Relaxed crystal structures

KNaSO4 (P31c), relaxed in r2SCAN:
{"group": "P31c", "cell": {"a": 5.38, "c": 8.872}, "sites": [["K", "2a", 0, 0, 0.42], ["Na", "2b", "1/3", "2/3", 0.6326], ["S", "2b", "1/3", "2/3", 0.2197], ["O", "2b", "1/3", "2/3", 0.3867], ["O", "6c", 0.2683, 0.3796, 0.1653]]}

K2S2O7 (P1), relaxed in r2SCAN:
{"group": "P1", "cell": {"a": 5.275, "b": 5.177, "c": 7.032, "alpha": 73.32, "beta": 76.86, "gamma": 90.16}, "sites": [["K", "1a", 0.261, 0.211, 0.295], ["K", "1a", 0.7817, 0.5196, 0.7927], ["S", "1a", 0.8367, 0.7829, 0.199], ["S", "1a", 0.2285, -0.0013, 0.8125], ["O", "1a", 0.0816, -0.2543, 0.0124], ["O", "1a", 0.8151, 0.0708, 0.1652], ["O", "1a", 0.3358, 0.1892, 0.894], ["O", "1a", 0.9329, 0.649, 0.3771], ["O", "1a", 0.0236, 1.0991, 0.7086], ["O", "1a", 0.6162, 0.642, 0.1726], ["O", "1a", 0.4161, 0.8599, 0.7011]]}

K2S2O7 (Cm), relaxed in r2SCAN:
{"group": "Cm", "cell": {"a": 13.933, "b": 5.47, "c": 4.87, "beta": 112.79}, "sites": [["K", "2a", 0.653, 0, 0.84], ["K", "2a", 0.374, 0, 0.2512], ["S", "2a", 0.0696, 0, 0.1434], ["S", "2a", 0.8588, 0, 0.6585], ["O", "2a", -0.0135, 0, 0.7873], ["O", "2a", 0.1651, 0, 0.0902], ["O", "2a", 0.8356, 0, 0.3413], ["O", "4b", 0.0503, 0.2247, 0.27], ["O", "4b", 0.8281, 0.223, 0.7627]]}

K2S3O10 (C2), relaxed in r2SCAN:
{"group": "C2", "cell": {"a": 17.372, "b": 5.288, "c": 5.341, "beta": 106.98}, "sites": [["K", "4c", 0.1495, 0, 0.5938], ["S", "2a", 0, 0.1976, 0], ["S", "4c", 0.151, 0.4711, 0.0532], ["O", "4c", 0.025, 0.0604, 0.8071], ["O", "4c", 0.0675, 0.3814, 0.1568], ["O", "4c", 0.1182, 0.525, 0.7789], ["O", "4c", 0.1774, 0.682, 0.2269], ["O", "4c", 0.201, 0.248, 0.1168]]}

K2S2O7 (P1), relaxed in PBEsol:
{"group": "P1", "cell": {"a": 5.382, "b": 5.182, "c": 8.181, "alpha": 67.55, "beta": 116.93, "gamma": 89.09}, "sites": [["K", "1a", 0.511, 0.499, 0.271], ["K", "1a", 0.53, 0.7105, 0.7658], ["S", "1a", -0.0019, 1.0368, 0.1717], ["S", "1a", 1.0167, 0.203, 0.7911], ["O", "1a", 0.0404, 0.2689, -0.0196], ["O", "1a", 0.2757, -0.0134, 0.348], ["O", "1a", 0.0853, 0.4575, 0.6798], ["O", "1a", 0.9408, 0.7851, 0.1345], ["O", "1a", 0.7176, 0.1916, 0.6797], ["O", "1a", 0.7599, 0.2056, 0.1526], ["O", "1a", 0.2222, 0.9341, 0.8857]]}

KNaSO4 (Cc), relaxed in r2SCAN:
{"group": "Cc", "cell": {"a": 5.679, "b": 8.895, "c": 8.592, "beta": 90.61}, "sites": [["K", "4a", 0, 0.0092, 0], ["Na", "4a", 0.009, 0.3418, 0.6845], ["S", "4a", 0.0083, 0.3088, 0.2734], ["O", "4a", 0.1345, 0.1634, 0.2606], ["O", "4a", 0.1802, 0.4336, 0.2533], ["O", "4a", 0.323, 0.1827, 0.6508], ["O", "4a", 0.3976, 0.1819, 0.9287]]}

KNaSO4 (I-4), relaxed in r2SCAN:
{"group": "I-4", "cell": {"a": 5.71, "c": 6.836}, "sites": [["K", "2a", 0, 0, 0], ["Na", "2c", 0, 0.5, 0.25], ["S", "2b", 0, 0, 0.5], ["O", "8g", 0.1344, 0.1647, 0.3749]]}

KNaSO4 (Cc), relaxed in r2SCAN:
{"group": "Cc", "cell": {"a": 5.649, "b": 9.494, "c": 7.537, "beta": 85.62}, "sites": [["Na", "4a", 0, -0.0126, 0], ["K", "4a", -0.0285, 0.3539, 0.7236], ["S", "4a", -0.0467, 0.3103, 0.2199], ["O", "4a", 0.1884, 0.3792, 0.1884], ["O", "4a", -0.0162, 0.1555, 0.2433], ["O", "4a", 0.8248, 0.3706, 0.3808], ["O", "4a", 0.8089, 0.3336, 0.0663]]}
